Relaxed structures from a DFT study of ZrCl4 adsorbed on fluorinated monoclinic HfO2(-111), with 18.3 F per nm²

They can include metastable forms and reference structures, such as a clean host or a free molecule. Learned potentials proposed many of the starting structures, and made any amorphous part.

A slab (Cl4F48Hf36O48Zr), relaxed in r2SCAN+rVV10 with the first 48 atoms held:
137
Lattice="11.8704 0 0 -4.9449 11.0328 0 0 0 32" pbc="T T F"
F 9.338 1.95 5.002
F 3.736 5.632 5
F -1.868 9.308 5
F 0.893 5.012 5.549
F 6.496 1.331 5.55
F 7.156 8.689 5.55
F 2.478 2.905 5.79
F 8.741 6.584 5.793
F 3.136 10.257 5.793
F -0.059 2.375 5.91
F 6.208 6.051 5.912
F 0.603 9.726 5.913
F 7.902 3.656 6.112
F 2.297 7.333 6.113
F -3.308 11.009 6.113
F 10.588 0.273 6.436
F 4.982 3.952 6.436
F -0.624 7.63 6.437
O 4.238 0.622 6.831
Hf 9.644 2.478 6.787
O -1.368 4.301 6.831
Hf 4.039 6.155 6.787
O 4.898 7.978 6.832
Hf -1.566 9.832 6.787
Hf 6.326 0.195 7.047
Hf 0.721 3.875 7.045
Hf 6.986 7.552 7.046
Hf 3.796 2.488 7.232
Hf -1.809 6.166 7.234
Hf 4.457 9.844 7.234
F 8.348 0.873 7.5
F 2.743 4.551 7.499
F -2.862 8.229 7.502
Hf 0.484 0.349 7.714
Hf 6.749 4.027 7.713
Hf 1.143 7.705 7.713
F 1.806 2.053 7.871
O 5.873 2.157 7.941
F 8.072 5.729 7.873
O 0.267 5.835 7.941
F 2.467 9.407 7.875
O 6.533 9.512 7.942
O -0.677 2.062 8.205
O 5.588 5.74 8.205
O -0.017 9.419 8.206
O 8.494 3.226 8.455
O 2.889 6.904 8.455
O -2.716 10.583 8.455
O 3.811 2.913 9.165
O -1.794 6.591 9.191
O 4.474 10.264 9.173
O 6.604 0.196 9.474
O 0.99 3.891 9.492
O 7.276 7.565 9.515
O 0.217 0.248 9.816
O 6.476 3.932 9.815
O 0.87 7.607 9.823
Hf 5.513 1.964 10.082
Hf -0.124 5.668 10.14
Hf 6.157 9.336 10.112
O 4.205 0.424 10.25
Hf -0.295 2.315 10.277
O -1.399 4.096 10.29
Hf 5.983 6.004 10.3
O 4.865 7.78 10.262
Hf 0.372 9.671 10.293
O 9.631 1.684 10.505
Hf 8.52 3.455 10.503
O 4.036 5.363 10.542
Hf 2.93 7.15 10.507
O -1.581 9.047 10.534
Hf -2.673 10.833 10.501
Hf 8.365 0.125 10.728
Hf 2.749 3.804 10.7
Hf -2.826 7.471 10.764
O 1.743 1.856 10.99
O 8.039 5.518 10.991
O 2.429 9.203 10.983
O 7.238 1.888 11.32
O 1.652 5.587 11.346
O -3.958 9.264 11.374
O 4.433 2.843 11.626
O -1.178 6.534 11.717
O 5.114 10.241 11.651
O -0.29 2.527 12.345
O 6.04 6.324 12.34
O 0.407 9.954 12.332
O 2.622 0.069 12.596
O 8.862 3.632 12.59
O 3.256 7.372 12.62
O 2.383 3.603 12.828
F 6.42 3.755 12.901
O -3.225 7.279 12.934
O 3.015 10.981 12.864
F 0.804 7.415 13.026
Hf 1.478 1.766 13.088
Hf 7.743 5.436 13.058
Hf 2.127 9.128 13.064
F 0.157 0.029 13.156
F 5.499 1.228 13.319
F -0.034 4.859 13.299
F 6.116 8.679 13.404
Hf 4.453 3.267 13.562
Hf -3.595 9.273 13.616
Hf 7.538 1.933 13.748
Hf 2.021 5.586 13.653
Hf 5.037 10.636 13.666
O 4.1 5.155 13.841
Hf -1.122 6.966 13.781
O -1.555 8.867 13.803
O 9.609 1.514 13.921
Hf -1.408 3.304 13.953
Hf 4.884 7.016 14.085
Hf -0.742 10.695 14.057
F -2.299 5.319 14.171
F 3.244 1.821 14.378
F 3.827 9.132 14.383
F 0.325 2.228 14.695
F 6.637 5.826 14.687
F 0.967 9.467 14.684
F 2.86 6.951 14.945
F -2.825 10.711 14.898
F 5.829 2.885 14.985
F 8.39 3.369 14.951
F 0.469 6.327 15.037
F 7.408 0.762 15.234
F 1.938 4.396 15.189
F 7.789 8.416 15.211
F 5.974 10.487 15.321
F 4.56 0.185 15.828
F -0.949 4.076 15.782
F 5.209 7.493 15.869
Cl -1.783 7.11 16.246
Zr 0.017 5.325 17.283
Cl 1.189 3.414 17.945
Cl 1.529 6.99 17.873
Cl -1.499 5.302 19.029

A slab (Cl4F48Hf36O48Zr), relaxed in r2SCAN+rVV10 with the first 48 atoms held:
137
Lattice="11.8704 0 0 -4.9449 11.0328 0 0 0 32" pbc="T T F"
F 9.338 1.95 5.002
F 3.736 5.632 5
F -1.868 9.308 5
F 0.893 5.012 5.549
F 6.496 1.331 5.55
F 7.156 8.689 5.55
F 2.478 2.905 5.79
F 8.741 6.584 5.793
F 3.136 10.257 5.793
F -0.059 2.375 5.91
F 6.208 6.051 5.912
F 0.603 9.726 5.913
F 7.902 3.656 6.112
F 2.297 7.333 6.113
F -3.308 11.009 6.113
F 10.588 0.273 6.436
F 4.982 3.952 6.436
F -0.624 7.63 6.437
O 4.238 0.622 6.831
Hf 9.644 2.478 6.787
O -1.368 4.301 6.831
Hf 4.039 6.155 6.787
O 4.898 7.978 6.832
Hf -1.566 9.832 6.787
Hf 6.326 0.195 7.047
Hf 0.721 3.875 7.045
Hf 6.986 7.552 7.046
Hf 3.796 2.488 7.232
Hf -1.809 6.166 7.234
Hf 4.457 9.844 7.234
F 8.348 0.873 7.5
F 2.743 4.551 7.499
F -2.862 8.229 7.502
Hf 0.484 0.349 7.714
Hf 6.749 4.027 7.713
Hf 1.143 7.705 7.713
F 1.806 2.053 7.871
O 5.873 2.157 7.941
F 8.072 5.729 7.873
O 0.267 5.835 7.941
F 2.467 9.407 7.875
O 6.533 9.512 7.942
O -0.677 2.062 8.205
O 5.588 5.74 8.205
O -0.017 9.419 8.206
O 8.494 3.226 8.455
O 2.889 6.904 8.455
O -2.716 10.583 8.455
O 3.811 2.912 9.172
O -1.795 6.586 9.174
O 4.471 10.272 9.172
O 6.6 0.203 9.478
O 0.998 3.879 9.483
O 7.262 7.556 9.478
O 0.21 0.249 9.816
O 6.476 3.93 9.814
O 0.871 7.604 9.815
Hf 5.504 1.971 10.089
Hf -0.1 5.649 10.09
Hf 6.162 9.328 10.09
O 4.21 0.418 10.272
Hf -0.292 2.309 10.298
O -1.393 4.097 10.271
Hf 5.972 5.989 10.29
O 4.87 7.774 10.258
Hf 0.366 9.666 10.296
O 9.63 1.685 10.535
Hf 8.528 3.47 10.516
O 4.027 5.361 10.533
Hf 2.925 7.147 10.509
O -1.581 9.037 10.531
Hf -2.682 10.823 10.514
Hf 8.342 0.134 10.718
Hf 2.739 3.805 10.721
Hf -2.868 7.485 10.718
O 1.759 1.845 10.989
O 8.018 5.53 10.996
O 2.416 9.209 10.982
O 7.243 1.906 11.329
O 1.645 5.579 11.338
O -3.968 9.255 11.331
O 4.43 2.857 11.645
O -1.167 6.547 11.64
O 5.088 10.219 11.643
O -0.269 2.537 12.354
O 5.999 6.247 12.351
O 0.391 9.898 12.352
O 2.647 0.036 12.608
O 8.925 3.74 12.604
O 3.341 7.43 12.592
F 0.167 0.038 12.944
O 2.354 3.601 12.857
F 6.432 3.738 12.939
O -3.235 7.295 12.854
F 0.851 7.396 12.945
O 3.021 10.979 12.859
Hf 1.485 1.743 13.091
Hf 7.759 5.434 13.093
Hf 2.15 9.12 13.08
F 5.492 1.202 13.307
F -0.116 4.883 13.303
F 6.154 8.567 13.316
Hf 4.443 3.268 13.579
Hf -1.15 6.956 13.577
Hf 5.101 10.638 13.583
Hf 7.506 1.891 13.791
Hf 1.908 5.548 13.768
Hf -3.69 9.246 13.767
O 4.003 5.151 13.865
O 9.598 1.471 13.981
Hf -1.414 3.291 14.035
Hf 4.848 6.964 13.991
O -1.599 8.818 13.977
Hf -0.752 10.645 14.043
F 3.247 1.815 14.381
F -2.358 5.517 14.385
F 3.911 9.172 14.367
F 0.328 2.107 14.693
F 6.58 5.82 14.689
F 0.997 9.466 14.688
F 8.313 3.399 14.903
F 2.768 7.02 14.905
F -2.892 10.73 14.913
F 5.8 2.836 14.999
F 0.2 6.518 15.004
F 6.432 10.21 15.018
F 1.758 4.39 15.243
F 8.012 8.09 15.248
F 7.356 0.731 15.266
F 4.524 0.154 15.815
F -1.082 3.845 15.804
F 5.239 7.617 15.809
Cl 4.373 5.096 17.121
Cl 3.204 9.03 17.547
Zr 4.713 7.285 18.03
Cl 6.917 7.961 18.377
Cl 4.054 6.806 20.208
